Relaxed structures: Li(110) on Ta2C(0001) (anti-CdI2 structure)

The metal film is strained to fit the substrate, and the learned potential PET-MAD placed it. DFT then relaxed the substrate's upper half and the film's two nearest planes, with the rest of the film rigid.

The strained film alone (52 Li atoms), relaxed in r2SCAN+rVV10:
52
Lattice="-7.757 2.6871 0 -1.5514 -13.4356 0 0 0 28.4471" pbc="T T F"
Li -1.656 -4.528 15.361
Li -7.619 0.813 15.429
Li -7.646 -9.866 15.495
Li -6.25 -7.096 15.505
Li -4.711 -4.373 15.508
Li -2.94 -1.723 15.522
Li -4.648 -9.942 15.589
Li -3.266 -7.205 15.565
Li -7.864 -4.443 15.632
Li -6.207 -1.829 15.595
Li -4.544 0.811 15.579
Li -2.906 -12.518 15.676
Li -1.538 -9.801 15.691
Li -6.478 -11.019 18.008
Li -8.699 -9.143 18.033
Li -5.395 -8.268 17.989
Li -7.594 -6.375 18.046
Li -4.384 -5.47 18.018
Li -1.16 -4.247 18.002
Li -3.607 -2.494 18.036
Li -0.411 -1.236 18.02
Li -5.838 -0.461 18.043
Li -3.182 -10.078 18.075
Li -2.055 -7.236 18.05
Li -6.637 -3.498 18.053
Li -2.737 0.508 18.061
Li -2.539 -12.351 20.471
Li -4.807 -10.491 20.471
Li -1.584 -9.458 20.471
Li -7.074 -8.631 20.471
Li -3.852 -7.597 20.471
Li -6.119 -5.737 20.471
Li -2.897 -4.704 20.471
Li -8.387 -3.877 20.471
Li -5.165 -2.843 20.471
Li -1.942 -1.81 20.471
Li -7.432 -0.983 20.471
Li -4.21 0.051 20.471
Li -6.477 1.911 20.471
Li -6.418 -11.008 22.927
Li -3.196 -9.974 22.927
Li -8.685 -9.148 22.927
Li -5.463 -8.114 22.927
Li -2.241 -7.081 22.927
Li -7.73 -6.254 22.927
Li -4.508 -5.22 22.927
Li -1.286 -4.187 22.927
Li -6.776 -3.36 22.927
Li -3.554 -2.326 22.927
Li -0.331 -1.293 22.927
Li -5.821 -0.466 22.927
Li -2.599 0.567 22.927

The substrate's slab alone (26 C and 52 Ta atoms), relaxed in r2SCAN+rVV10:
78
Lattice="-7.757 2.6871 0 -1.5514 -13.4356 0 0 0 28.4471" pbc="T T F"
Ta -3.101 -12.541 5.5
Ta -7.756 -9.854 5.5
Ta -4.653 -9.854 5.5
Ta -1.55 -9.854 5.5
Ta -6.204 -7.166 5.5
Ta -3.101 -7.166 5.5
Ta -7.756 -4.479 5.5
Ta -4.653 -4.479 5.5
Ta -1.55 -4.479 5.5
Ta -6.204 -1.792 5.5
Ta -3.101 -1.792 5.5
Ta -7.756 0.895 5.5
Ta -4.653 0.895 5.5
C -6.205 -10.749 6.71
C -3.102 -10.749 6.71
C -7.756 -8.062 6.71
C -4.654 -8.062 6.71
C -1.551 -8.062 6.71
C -6.205 -5.375 6.71
C -3.102 -5.375 6.71
C -7.756 -2.688 6.71
C -4.653 -2.688 6.71
C -1.551 -2.688 6.71
C -6.205 0 6.71
C -3.102 0 6.71
C 0.001 0 6.71
Ta -4.654 -11.644 7.956
Ta -1.551 -11.644 7.956
Ta -6.206 -8.957 7.956
Ta -3.103 -8.957 7.956
Ta -7.757 -6.27 7.956
Ta -4.654 -6.27 7.956
Ta -1.551 -6.27 7.956
Ta -6.206 -3.583 7.956
Ta -3.103 -3.583 7.956
Ta -7.757 -0.896 7.956
Ta -4.654 -0.896 7.956
Ta -1.551 -0.896 7.956
Ta -6.206 1.791 7.956
Ta -3.095 -12.544 10.431
Ta -7.749 -9.857 10.431
Ta -4.646 -9.857 10.431
Ta -1.544 -9.857 10.431
Ta -6.198 -7.17 10.431
Ta -3.095 -7.17 10.431
Ta -7.749 -4.482 10.431
Ta -4.646 -4.482 10.431
Ta -1.544 -4.482 10.431
Ta -6.198 -1.795 10.431
Ta -3.095 -1.795 10.431
Ta -7.749 0.892 10.431
Ta -4.646 0.892 10.431
C -6.199 -10.751 11.674
C -3.097 -10.751 11.674
C -7.751 -8.064 11.674
C -4.648 -8.064 11.674
C -1.545 -8.064 11.674
C -6.199 -5.377 11.674
C -3.097 -5.377 11.674
C -7.751 -2.69 11.674
C -4.648 -2.69 11.674
C -1.545 -2.69 11.674
C -6.199 -0.003 11.674
C -3.097 -0.003 11.674
C -7.751 2.685 11.674
Ta -4.649 -11.646 12.885
Ta -1.546 -11.646 12.885
Ta -6.2 -8.959 12.885
Ta -3.098 -8.959 12.885
Ta -7.752 -6.272 12.885
Ta -4.649 -6.272 12.885
Ta -1.546 -6.272 12.885
Ta -6.2 -3.585 12.885
Ta -3.097 -3.585 12.885
Ta -7.752 -0.898 12.885
Ta -4.649 -0.898 12.885
Ta -1.546 -0.898 12.885
Ta -6.2 1.79 12.885

The strained film alone (52 Li atoms), relaxed in r2SCAN+rVV10:
52
Lattice="-7.757 2.6871 0 -1.5514 -13.4356 0 0 0 28.4471" pbc="T T F"
Li -2.651 -12.285 15.173
Li -4.919 -10.425 15.173
Li -1.696 -9.391 15.173
Li -7.186 -8.564 15.173
Li -3.964 -7.531 15.173
Li -6.231 -5.671 15.173
Li -3.009 -4.637 15.173
Li -8.499 -3.81 15.173
Li -5.277 -2.777 15.173
Li -2.054 -1.743 15.173
Li -7.544 -0.917 15.173
Li -4.322 0.117 15.173
Li -6.589 1.977 15.173
Li -6.529 -10.945 17.58
Li -3.306 -9.912 17.58
Li -8.796 -9.085 17.58
Li -5.574 -8.052 17.58
Li -2.352 -7.018 17.58
Li -7.841 -6.191 17.58
Li -4.619 -5.158 17.58
Li -1.397 -4.124 17.58
Li -6.887 -3.297 17.58
Li -3.664 -2.264 17.58
Li -0.442 -1.23 17.58
Li -5.932 -0.404 17.58
Li -2.71 0.63 17.58
Li -2.651 -12.285 20.04
Li -4.918 -10.424 20.04
Li -1.696 -9.391 20.04
Li -7.185 -8.564 20.04
Li -3.963 -7.531 20.04
Li -6.231 -5.67 20.04
Li -3.009 -4.637 20.04
Li -8.498 -3.81 20.04
Li -5.276 -2.776 20.04
Li -2.054 -1.743 20.04
Li -7.543 -0.916 20.04
Li -4.321 0.117 20.04
Li -6.589 1.978 20.04
Li -6.529 -10.941 22.496
Li -3.307 -9.908 22.496
Li -8.797 -9.081 22.496
Li -5.574 -8.047 22.496
Li -2.352 -7.014 22.496
Li -7.842 -6.187 22.496
Li -4.62 -5.154 22.496
Li -1.398 -4.12 22.496
Li -6.887 -3.293 22.496
Li -3.665 -2.26 22.496
Li -0.443 -1.226 22.496
Li -5.932 -0.399 22.496
Li -2.71 0.634 22.496
